Relaxed crystal structures

BiIn2S4 (P4/nnc), relaxed in r2SCAN+rVV10:
{"group": "P4/nnc", "origin": 2, "cell": {"a": 7.565, "c": 13.199}, "sites": [["Bi", "4e", 0.25, 0.25, 0.1283], ["In", "4c", 0.25, 0.75, 0.75], ["In", "4d", 0.25, 0.75, 0], ["S", "16k", 0.0724, 0.5797, 0.1256]]}

BiZnAlS4 (P4/nnc), relaxed in r2SCAN+rVV10:
{"group": "P4/nnc", "origin": 2, "cell": {"a": 7.029, "c": 12.087}, "sites": [["Bi", "4e", 0.25, 0.25, 0.0386], ["Al", "4c", 0.25, 0.75, 0.75], ["Zn", "4d", 0.25, 0.75, 0], ["S", "16k", 0.0765, 0.5726, 0.1274]]}

LiBiSiS4 (P4/nbm), relaxed in r2SCAN+rVV10:
{"group": "P4/nbm", "origin": 2, "cell": {"a": 7.034, "c": 6.28}, "sites": [["Li", "2c", 0.75, 0.25, 0], ["Bi", "2b", 0.25, 0.25, 0.5], ["Si", "2d", 0.75, 0.25, 0.5], ["S", "8m", 0.0845, 0.9155, 0.2815]]}

LiBiGeS4 (P4/nnc), relaxed in r2SCAN+rVV10:
{"group": "P4/nnc", "origin": 2, "cell": {"a": 7.055, "c": 12.664}, "sites": [["Bi", "4e", 0.25, 0.25, 0.0096], ["Li", "4c", 0.25, 0.75, 0.75], ["Ge", "4d", 0.25, 0.75, 0], ["S", "16k", 0.0843, 0.5729, 0.1131]]}

LiBiSnS4 (P4/nnc), relaxed in r2SCAN+rVV10:
{"group": "P4/nnc", "origin": 2, "cell": {"a": 7.207, "c": 12.99}, "sites": [["Bi", "4e", 0.25, 0.25, 0.0316], ["Li", "4c", 0.25, 0.75, 0.75], ["Sn", "4d", 0.25, 0.75, 0], ["S", "16k", 0.0823, 0.5576, 0.1203]]}

NaBiGeS4 (P4/nnc), relaxed in r2SCAN+rVV10:
{"group": "P4/nnc", "origin": 2, "cell": {"a": 7.128, "c": 14.273}, "sites": [["Bi", "4e", 0.25, 0.25, 0.0111], ["Na", "4c", 0.25, 0.75, 0.75], ["Ge", "4d", 0.25, 0.75, 0], ["S", "16k", 0.0937, 0.5654, 0.0995]]}

BiMgGaS4 (P4/nnc), relaxed in r2SCAN+rVV10:
{"group": "P4/nnc", "origin": 2, "cell": {"a": 7.066, "c": 12.698}, "sites": [["Bi", "4e", 0.25, 0.25, 0.0172], ["Mg", "4c", 0.25, 0.75, 0.75], ["Ga", "4d", 0.25, 0.75, 0], ["S", "16k", 0.0773, 0.5696, 0.115]]}

BiZnAlSe4 (P4/nnc), relaxed in r2SCAN+rVV10:
{"group": "P4/nnc", "origin": 2, "cell": {"a": 7.344, "c": 12.7}, "sites": [["Bi", "4e", 0.25, 0.25, 0.0441], ["Al", "4c", 0.25, 0.75, 0.75], ["Zn", "4d", 0.25, 0.75, 0], ["Se", "16k", 0.0706, 0.5721, 0.127]]}
